Relaxed structures: amorphous La0.6P0.4O1.9 on 4H-SiC

The learned potential PET-MAD made the insulator by melting and quenching. DFT then relaxed each cell, the stacks only partly.

A periodic stack with two interfaces, and hydrogen caps where the channel is cut (C120H24La19O73P13Si120), relaxed in r2SCAN:
369
Lattice="9.2284 5.328 0 -9.2284 5.328 0 0 0 46.1297" pbc="T T T"
Si -0.042 0.038 0.006
Si 3.048 5.337 0.005
Si 1.594 2.628 0.074
Si 4.615 7.99 0.064
Si -1.54 2.656 0.439
C 4.601 4.426 0.536
C -4.616 4.44 0.629
C -1.489 4.447 0.628
C 7.668 4.432 0.602
C -7.713 4.477 0.615
C -6.114 7.076 0.636
C -3.052 7.078 0.589
C 0.025 7.092 0.578
C 3.062 7.102 0.634
C 0.014 1.789 0.7
C 1.556 4.423 0.655
C 6.159 7.07 0.666
Si -7.693 4.445 2.489
Si 1.546 4.442 2.527
Si 4.612 4.431 2.473
Si -4.625 4.451 2.498
Si -6.136 7.095 2.501
Si -3.079 7.1 2.478
Si 0.008 7.102 2.485
Si 3.066 7.106 2.507
Si -1.545 9.758 2.492
Si 0.008 1.773 2.585
Si -1.526 4.452 2.56
Si 6.149 7.088 2.568
C -1.538 0.888 3.142
C 1.538 0.888 3.142
C -6.152 3.552 3.142
C -3.076 3.552 3.142
C 0 3.552 3.142
C 3.076 3.552 3.142
C 6.152 3.552 3.142
C -4.614 6.216 3.142
C -1.538 6.216 3.142
C 1.538 6.216 3.142
C 4.614 6.216 3.142
C 0 8.88 3.142
Si -1.538 0.888 5.036
Si 1.538 0.888 5.036
Si -6.152 3.552 5.036
Si -3.076 3.552 5.036
Si 0 3.552 5.036
Si 3.076 3.552 5.036
Si 6.152 3.552 5.036
Si -4.614 6.216 5.036
Si -1.538 6.216 5.036
Si 1.538 6.216 5.036
Si 4.614 6.216 5.036
Si 0 8.88 5.036
C -3.076 1.776 5.666
C 0 1.776 5.666
C 3.076 1.776 5.666
C -7.69 4.44 5.666
C -4.614 4.44 5.666
C -1.538 4.44 5.666
C 1.538 4.44 5.666
C 4.614 4.44 5.666
C 7.69 4.44 5.666
C -3.076 7.104 5.666
C 0 7.104 5.666
C 3.076 7.104 5.666
Si -3.076 1.776 7.554
Si 0 1.776 7.554
Si 3.076 1.776 7.554
Si -7.69 4.44 7.554
Si -4.614 4.44 7.554
Si -1.538 4.44 7.554
Si 1.538 4.44 7.554
Si 4.614 4.44 7.554
Si 7.69 4.44 7.554
Si -3.076 7.104 7.554
Si 0 7.104 7.554
Si 3.076 7.104 7.554
C 0 0 8.178
C -4.614 2.664 8.178
C -1.538 2.664 8.178
C 1.538 2.664 8.178
C 4.614 2.664 8.178
C -6.152 5.328 8.178
C -3.076 5.328 8.178
C 0 5.328 8.178
C 3.076 5.328 8.178
C 6.152 5.328 8.178
C -1.538 7.992 8.178
C 1.538 7.992 8.178
Si 0 0 10.071
Si -4.614 2.664 10.071
Si -1.538 2.664 10.071
Si 1.538 2.664 10.071
Si 4.614 2.664 10.071
Si -6.152 5.328 10.071
Si -3.076 5.328 10.071
Si 0 5.328 10.071
Si 3.076 5.328 10.071
Si 6.152 5.328 10.071
Si -1.538 7.992 10.071
Si 1.538 7.992 10.071
C -3.076 1.776 10.702
C 0 1.776 10.702
C 3.076 1.776 10.702
C -7.69 4.44 10.702
C -4.614 4.44 10.702
C -1.538 4.44 10.702
C 1.538 4.44 10.702
C 4.614 4.44 10.702
C 7.69 4.44 10.702
C -3.076 7.104 10.702
C 0 7.104 10.702
C 3.076 7.104 10.702
H -3.076 1.776 11.772
H 0 1.776 11.772
H 3.076 1.776 11.772
H -7.69 4.44 11.772
H -4.614 4.44 11.772
H -1.538 4.44 11.772
H 1.538 4.44 11.772
H 4.614 4.44 11.772
H 7.69 4.44 11.772
H -3.076 7.104 11.772
H 0 7.104 11.772
H 3.076 7.104 11.772
H -3.076 1.776 15.632
H 0 1.776 15.632
H 3.076 1.776 15.632
H -7.69 4.44 15.632
H -4.614 4.44 15.632
H -1.538 4.44 15.632
H 1.538 4.44 15.632
H 4.614 4.44 15.632
H 7.69 4.44 15.632
H -3.076 7.104 15.632
H 0 7.104 15.632
H 3.076 7.104 15.632
C -3.076 1.776 16.702
C 0 1.776 16.702
C 3.076 1.776 16.702
C -7.69 4.44 16.702
C -4.614 4.44 16.702
C -1.538 4.44 16.702
C 1.538 4.44 16.702
C 4.614 4.44 16.702
C 7.69 4.44 16.702
C -3.076 7.104 16.702
C 0 7.104 16.702
C 3.076 7.104 16.702
Si 0 0 17.333
Si -4.614 2.664 17.333
Si -1.538 2.664 17.333
Si 1.538 2.664 17.333
Si 4.614 2.664 17.333
Si -6.152 5.328 17.333
Si -3.076 5.328 17.333
Si 0 5.328 17.333
Si 3.076 5.328 17.333
Si 6.152 5.328 17.333
Si -1.538 7.992 17.333
Si 1.538 7.992 17.333
C 0 0 19.227
C -4.614 2.664 19.227
C -1.538 2.664 19.227
C 1.538 2.664 19.227
C 4.614 2.664 19.227
C -6.152 5.328 19.227
C -3.076 5.328 19.227
C 0 5.328 19.227
C 3.076 5.328 19.227
C 6.152 5.328 19.227
C -1.538 7.992 19.227
C 1.538 7.992 19.227
Si -3.076 1.776 19.85
Si 0 1.776 19.85
Si 3.076 1.776 19.85
Si -7.69 4.44 19.85
Si -4.614 4.44 19.85
Si -1.538 4.44 19.85
Si 1.538 4.44 19.85
Si 4.614 4.44 19.85
Si 7.69 4.44 19.85
Si -3.076 7.104 19.85
Si 0 7.104 19.85
Si 3.076 7.104 19.85
C -3.076 1.776 21.738
C 0 1.776 21.738
C 3.076 1.776 21.738
C -7.69 4.44 21.738
C -4.614 4.44 21.738
C -1.538 4.44 21.738
C 1.538 4.44 21.738
C 4.614 4.44 21.738
C 7.69 4.44 21.738
C -3.076 7.104 21.738
C 0 7.104 21.738
C 3.076 7.104 21.738
Si -1.538 0.888 22.369
Si 1.538 0.888 22.369
Si -6.152 3.552 22.369
Si -3.076 3.552 22.369
Si 0 3.552 22.369
Si 3.076 3.552 22.369
Si 6.152 3.552 22.369
Si -4.614 6.216 22.369
Si -1.538 6.216 22.369
Si 1.538 6.216 22.369
Si 4.614 6.216 22.369
Si 0 8.88 22.369
C -1.538 0.888 24.262
C 1.538 0.888 24.262
C -6.152 3.552 24.262
C -3.076 3.552 24.262
C 0 3.552 24.262
C 3.076 3.552 24.262
C 6.152 3.552 24.262
C -4.614 6.216 24.262
C -1.538 6.216 24.262
C 1.538 6.216 24.262
C 4.614 6.216 24.262
C 0 8.88 24.262
Si 1.533 9.762 24.819
Si -0.007 1.78 24.895
Si 3.073 1.782 24.878
Si -4.603 4.439 24.884
Si -1.544 4.441 24.913
Si 1.53 4.438 24.917
Si 4.612 4.436 24.914
Si 7.682 4.448 24.895
Si -3.072 7.113 24.878
Si 0.004 7.097 24.882
Si 3.079 7.099 24.89
Si 6.155 7.099 24.911
C 1.529 9.754 26.665
C -0.01 1.778 26.796
C 3.065 1.773 26.769
C 1.505 4.432 26.806
C 4.595 4.425 26.813
C -4.599 4.455 26.798
C -1.564 4.454 26.826
C 7.677 4.466 26.79
C -3.064 7.147 26.76
C 0.009 7.098 26.756
C 3.082 7.107 26.779
C 6.154 7.1 26.788
Si -6.172 5.313 27.241
Si 1.539 7.982 27.278
Si 0.005 10.646 27.274
Si 3.039 5.316 27.433
Si -3.076 5.407 27.367
Si -4.625 7.976 27.368
Si -1.499 8.027 27.404
Si 4.632 7.975 27.43
Si -1.557 2.664 27.455
Si 1.529 2.663 27.459
Si -0.02 5.338 27.48
Si 6.122 5.337 27.506
O -6.386 5.102 28.903
O -4.561 2.658 29.045
O -8.9 5.166 28.982
O 2.983 5.369 29.026
O -4.659 7.712 29.05
O -1.358 8.066 28.987
O 1.525 8.264 29.015
O 1.514 2.517 29.064
O -1.522 2.689 29.094
O -0.156 5.443 29.082
O 6.021 5.361 29.104
O -3.134 5.7 29.095
P -7.614 4.408 29.518
P -3.924 6.778 30.053
La 0.096 1.828 30.619
La -3.192 3.633 30.638
La 4.359 5.894 30.629
La -0.546 6.927 30.697
O -4.823 5.844 30.848
O -7.603 4.527 30.998
O -3.028 7.559 30.955
O 1.264 5.445 31.562
O -2.221 1.778 31.695
O 4.147 8.112 31.725
O 8.535 5.233 32.055
O -1.944 5.366 32.155
O 3.2 4.059 32.364
P 1.706 4.396 32.532
O 6.004 4.984 32.51
O 0.873 3.103 32.618
P 7.277 5.859 32.599
La -5.795 4.577 32.722
P -2.704 5.365 33.496
O -3.922 6.341 33.522
O -3.396 3.986 33.592
La 5.003 3.331 33.839
O 1.529 5.104 33.977
O 7.43 6.344 34.05
O -7.713 5.001 34.441
O 0.793 7.859 34.353
O -1.774 5.683 34.651
O 3.897 5.425 34.879
O 3.188 8.569 34.855
P 1.695 8.902 34.96
O -2.001 8.824 35.1
P 2.502 4.926 35.24
La -3.602 2.215 35.28
La 0.175 2.004 35.356
O 2.529 3.394 35.469
O -1.611 2.887 35.914
La -0.425 6.74 36.155
O 5.121 3.273 36.306
O 1.805 5.668 36.352
O 1.22 8.823 36.511
P -2.654 9.036 36.46
O 6.513 5.309 36.758
O -8.208 5.916 37.234
O -1.827 8.381 37.548
P -7.684 4.555 37.707
O 5.384 7.302 37.694
O 0.618 3.254 37.886
O -6.203 4.496 37.936
La 3.214 3.277 38.126
P 5.92 5.986 38.164
O -0.446 5.606 38.33
O 4.861 5.017 38.678
O -4.178 7.434 38.76
P 0.304 4.381 38.916
O 0.683 9.385 38.854
O 7.095 5.966 39.122
O 1.679 4.919 39.4
La 0.228 1.355 39.688
O 2.481 1.655 39.713
La -4.902 5.601 39.746
O -0.466 3.716 40.068
La -2.84 8.818 40.102
La 0.941 7.212 40.264
O -1.059 7.677 41.253
O 1.801 8.895 41.42
O -4.223 7.682 41.485
O -4.666 5.086 41.931
O 0.598 1.14 41.962
O 6.901 4.774 42.195
O 4.641 5.972 42.333
O 1.516 6.441 42.542
O 1.608 3.991 42.602
La 3.03 1.756 42.761
O -2.484 1.859 42.837
P 6.022 5.832 42.908
La 3.654 8.444 42.858
La 0.043 9.328 42.949
La -2.765 6.699 42.957
La -0.391 2.587 43.302
P 1.594 5.246 43.448
O 0.266 5.174 44.401
O -6.17 5.287 44.408
O 6.024 5.353 44.429
O -4.557 7.777 44.417
O -2.829 5.082 44.524
O 2.784 5.337 44.458
O -1.446 8.006 44.452
O 1.584 8.202 44.476
O -0.25 0.343 44.56
O 1.545 2.507 44.615
O 4.739 7.846 44.638
Si -6.16 5.316 46.03
Si -4.595 7.932 46.032
Si -3.067 5.278 46.097
Si 0.074 5.32 46.125
Si 6.139 5.311 46.068
Si -1.519 7.979 46.072
Si 1.552 8.049 46.074

A periodic stack with two interfaces, and hydrogen caps where the channel is cut (C120H24La19O73P13Si120), relaxed in r2SCAN:
369
Lattice="9.2284 5.328 0 -9.2284 5.328 0 0 0 45.3319" pbc="T T T"
Si -6.228 5.324 0.025
Si -3.053 5.294 0.003
Si 3.084 5.28 0.048
Si -1.445 8.015 0
Si -0.002 0.041 0.121
Si 1.549 2.674 0.148
Si 0.024 5.262 0.105
Si 1.552 7.94 0.116
C -3.006 7.096 0.542
C -3.08 1.781 0.595
C -1.531 4.414 0.626
C 4.631 4.416 0.567
C 7.697 4.448 0.603
C -4.641 4.474 0.605
C -6.136 7.089 0.608
C 3.122 7.092 0.578
C 0.019 1.787 0.698
C 1.559 4.437 0.747
C 0.019 7.061 0.662
C 1.516 9.73 0.671
Si -0.002 1.78 2.548
Si -4.618 4.448 2.511
Si -1.538 4.432 2.513
Si 4.62 4.435 2.474
Si 7.684 4.442 2.505
Si -6.145 7.1 2.509
Si -3.059 7.105 2.48
Si -0.004 7.094 2.545
Si 3.095 7.098 2.513
Si 6.15 7.103 2.479
Si 1.534 9.762 2.549
Si 1.543 4.438 2.579
C -1.538 0.888 3.142
C 1.538 0.888 3.142
C -6.152 3.552 3.142
C -3.076 3.552 3.142
C 0 3.552 3.142
C 3.076 3.552 3.142
C 6.152 3.552 3.142
C -4.614 6.216 3.142
C -1.538 6.216 3.142
C 1.538 6.216 3.142
C 4.614 6.216 3.142
C 0 8.88 3.142
Si -1.538 0.888 5.036
Si 1.538 0.888 5.036
Si -6.152 3.552 5.036
Si -3.076 3.552 5.036
Si 0 3.552 5.036
Si 3.076 3.552 5.036
Si 6.152 3.552 5.036
Si -4.614 6.216 5.036
Si -1.538 6.216 5.036
Si 1.538 6.216 5.036
Si 4.614 6.216 5.036
Si 0 8.88 5.036
C -3.076 1.776 5.666
C 0 1.776 5.666
C 3.076 1.776 5.666
C -7.69 4.44 5.666
C -4.614 4.44 5.666
C -1.538 4.44 5.666
C 1.538 4.44 5.666
C 4.614 4.44 5.666
C 7.69 4.44 5.666
C -3.076 7.104 5.666
C 0 7.104 5.666
C 3.076 7.104 5.666
Si -3.076 1.776 7.554
Si 0 1.776 7.554
Si 3.076 1.776 7.554
Si -7.69 4.44 7.554
Si -4.614 4.44 7.554
Si -1.538 4.44 7.554
Si 1.538 4.44 7.554
Si 4.614 4.44 7.554
Si 7.69 4.44 7.554
Si -3.076 7.104 7.554
Si 0 7.104 7.554
Si 3.076 7.104 7.554
C 0 0 8.178
C -4.614 2.664 8.178
C -1.538 2.664 8.178
C 1.538 2.664 8.178
C 4.614 2.664 8.178
C -6.152 5.328 8.178
C -3.076 5.328 8.178
C 0 5.328 8.178
C 3.076 5.328 8.178
C 6.152 5.328 8.178
C -1.538 7.992 8.178
C 1.538 7.992 8.178
Si 0 0 10.071
Si -4.614 2.664 10.071
Si -1.538 2.664 10.071
Si 1.538 2.664 10.071
Si 4.614 2.664 10.071
Si -6.152 5.328 10.071
Si -3.076 5.328 10.071
Si 0 5.328 10.071
Si 3.076 5.328 10.071
Si 6.152 5.328 10.071
Si -1.538 7.992 10.071
Si 1.538 7.992 10.071
C -3.076 1.776 10.702
C 0 1.776 10.702
C 3.076 1.776 10.702
C -7.69 4.44 10.702
C -4.614 4.44 10.702
C -1.538 4.44 10.702
C 1.538 4.44 10.702
C 4.614 4.44 10.702
C 7.69 4.44 10.702
C -3.076 7.104 10.702
C 0 7.104 10.702
C 3.076 7.104 10.702
H -3.076 1.776 11.772
H 0 1.776 11.772
H 3.076 1.776 11.772
H -7.69 4.44 11.772
H -4.614 4.44 11.772
H -1.538 4.44 11.772
H 1.538 4.44 11.772
H 4.614 4.44 11.772
H 7.69 4.44 11.772
H -3.076 7.104 11.772
H 0 7.104 11.772
H 3.076 7.104 11.772
H -3.076 1.776 15.632
H 0 1.776 15.632
H 3.076 1.776 15.632
H -7.69 4.44 15.632
H -4.614 4.44 15.632
H -1.538 4.44 15.632
H 1.538 4.44 15.632
H 4.614 4.44 15.632
H 7.69 4.44 15.632
H -3.076 7.104 15.632
H 0 7.104 15.632
H 3.076 7.104 15.632
C -3.076 1.776 16.702
C 0 1.776 16.702
C 3.076 1.776 16.702
C -7.69 4.44 16.702
C -4.614 4.44 16.702
C -1.538 4.44 16.702
C 1.538 4.44 16.702
C 4.614 4.44 16.702
C 7.69 4.44 16.702
C -3.076 7.104 16.702
C 0 7.104 16.702
C 3.076 7.104 16.702
Si 0 0 17.333
Si -4.614 2.664 17.333
Si -1.538 2.664 17.333
Si 1.538 2.664 17.333
Si 4.614 2.664 17.333
Si -6.152 5.328 17.333
Si -3.076 5.328 17.333
Si 0 5.328 17.333
Si 3.076 5.328 17.333
Si 6.152 5.328 17.333
Si -1.538 7.992 17.333
Si 1.538 7.992 17.333
C 0 0 19.227
C -4.614 2.664 19.227
C -1.538 2.664 19.227
C 1.538 2.664 19.227
C 4.614 2.664 19.227
C -6.152 5.328 19.227
C -3.076 5.328 19.227
C 0 5.328 19.227
C 3.076 5.328 19.227
C 6.152 5.328 19.227
C -1.538 7.992 19.227
C 1.538 7.992 19.227
Si -3.076 1.776 19.85
Si 0 1.776 19.85
Si 3.076 1.776 19.85
Si -7.69 4.44 19.85
Si -4.614 4.44 19.85
Si -1.538 4.44 19.85
Si 1.538 4.44 19.85
Si 4.614 4.44 19.85
Si 7.69 4.44 19.85
Si -3.076 7.104 19.85
Si 0 7.104 19.85
Si 3.076 7.104 19.85
C -3.076 1.776 21.738
C 0 1.776 21.738
C 3.076 1.776 21.738
C -7.69 4.44 21.738
C -4.614 4.44 21.738
C -1.538 4.44 21.738
C 1.538 4.44 21.738
C 4.614 4.44 21.738
C 7.69 4.44 21.738
C -3.076 7.104 21.738
C 0 7.104 21.738
C 3.076 7.104 21.738
Si -1.538 0.888 22.369
Si 1.538 0.888 22.369
Si -6.152 3.552 22.369
Si -3.076 3.552 22.369
Si 0 3.552 22.369
Si 3.076 3.552 22.369
Si 6.152 3.552 22.369
Si -4.614 6.216 22.369
Si -1.538 6.216 22.369
Si 1.538 6.216 22.369
Si 4.614 6.216 22.369
Si 0 8.88 22.369
C -1.538 0.888 24.262
C 1.538 0.888 24.262
C -6.152 3.552 24.262
C -3.076 3.552 24.262
C 0 3.552 24.262
C 3.076 3.552 24.262
C 6.152 3.552 24.262
C -4.614 6.216 24.262
C -1.538 6.216 24.262
C 1.538 6.216 24.262
C 4.614 6.216 24.262
C 0 8.88 24.262
Si -3.079 7.104 24.826
Si -0.002 1.773 24.915
Si 3.067 1.783 24.921
Si -4.614 4.442 24.935
Si -1.536 4.444 24.899
Si 1.545 4.446 24.889
Si 4.614 4.445 24.877
Si 7.687 4.44 24.897
Si -7.691 4.453 24.916
Si -0.008 7.1 24.897
Si 3.082 7.112 24.916
Si 6.141 7.108 24.901
C -3.1 7.095 26.642
C 4.603 4.43 26.731
C -0.022 1.768 26.81
C -1.527 4.448 26.79
C 7.673 4.435 26.783
C -7.707 4.475 26.787
C -4.611 4.462 26.848
C 1.55 4.454 26.754
C -0.033 7.085 26.794
C 3.069 7.123 26.785
C 6.104 7.101 26.756
C 3.043 1.806 26.852
Si -4.595 7.999 27.305
Si -1.593 7.981 27.348
Si -1.595 2.664 27.424
Si 1.485 2.718 27.427
Si 0.038 5.318 27.399
Si -3.055 5.37 27.36
Si 3.114 5.359 27.44
Si 6.119 5.352 27.423
Si 1.513 8.032 27.4
Si -6.173 5.349 27.526
Si 9.192 5.322 27.466
Si -4.63 2.691 27.555
O -1.715 2.66 28.989
O 3.207 5.308 29.028
O 6.032 5.251 28.994
O -2.821 5.788 29.001
O -4.184 7.892 28.951
O 1.333 8.073 28.959
O 1.284 2.927 29.088
O 0.242 5.218 29.071
O 9.002 5.233 29.074
O -6.182 5.429 29.112
O -4.646 2.695 29.151
P -2.677 7.352 29.309
P 0.706 4.038 30.047
P 8.882 5.291 30.668
La 2.266 7.103 30.708
O -2.441 7.716 30.73
La 4.815 4.508 30.803
O -0.451 3.696 30.935
La -2.879 2.535 30.962
O 1.823 4.496 30.99
O 0.675 0.998 31.102
O 7.455 5.627 31.073
O 0.072 9.247 31.197
La -6.363 5.539 31.382
O 4.402 6.472 31.718
O -3.504 4.861 31.853
O 3.834 2.391 32.055
O 2.841 8.835 32.207
O 0.752 6.659 32.584
La -0.893 8.182 33.125
O -1.577 2.432 33.166
La 0.545 4.389 33.199
O 5.263 3.967 33.32
P -3.233 5.35 33.258
O -3.331 6.96 33.259
P -4.636 7.921 33.373
O -1.802 5.165 33.779
O 8.221 5.344 33.822
O 0.77 1.941 33.909
P -0.681 1.51 34.019
La 2.922 7.457 34.089
O -4.283 4.841 34.235
O 3.808 2.247 34.587
O 1.929 5.27 34.874
O 0.603 8.334 34.934
O 4.962 7.198 35.027
La 6.126 5.307 35.326
O -2.051 8.321 35.415
O -1.181 1.792 35.5
La -2.915 3.633 35.885
O -6.684 4.019 35.883
P 1.175 8.772 36.289
O -3.186 6.318 36.486
La -5.651 6.112 36.612
P -2.744 7.762 36.661
O 5.217 3.338 36.897
La 1.567 4.871 37.087
O 0.409 9.828 37.125
O 1.286 7.516 37.188
O -4.462 4.085 37.355
O 1.718 2.465 37.548
O 6.498 6.126 37.467
O -1.023 4.039 37.588
La -0.518 1.414 37.852
O -1.888 7.97 37.933
O 3.134 4.817 38.824
La 5.796 4.519 39.042
O -5.764 5.968 38.979
P -0.962 4.467 39.123
O 0.188 5.511 39.19
La 0.07 8.383 39.279
La -4.732 4.005 39.505
O -2.28 5.039 39.633
O 8.28 5.37 39.672
La 2.436 2.486 39.781
O -0.569 3.113 39.809
O 2.431 8.147 39.937
O 4.501 3.035 40.55
La 2.947 6.129 40.635
O 5.247 6.32 40.567
O -1.914 8.783 40.797
La -3.263 7.271 41.648
O 1.38 1.051 41.739
La -1.982 1.154 41.696
O -3.009 3.345 41.739
O 1.551 4.256 41.712
O 0.238 6.992 41.698
O -4.8 4.992 41.957
O 0.812 9.348 42.131
P -3.867 4.076 42.699
P -7.918 5.389 42.81
P 0.313 7.976 42.78
P 1.504 4.325 43.177
O 6.225 5.342 43.607
O -4.496 7.803 43.636
O -1.009 8.097 43.638
O -1.416 2.533 43.695
O -4.606 3.023 43.656
O -3.051 5.054 43.681
O 2.763 5.131 43.72
O -6.658 5.239 43.704
O 0.112 0.217 43.793
O 1.553 2.913 43.825
O 0.262 5.084 43.774
O 1.482 7.768 43.789
Si 6.153 5.34 45.183
Si -4.571 7.961 45.199
Si -1.516 2.623 45.253
Si -4.574 2.707 45.307
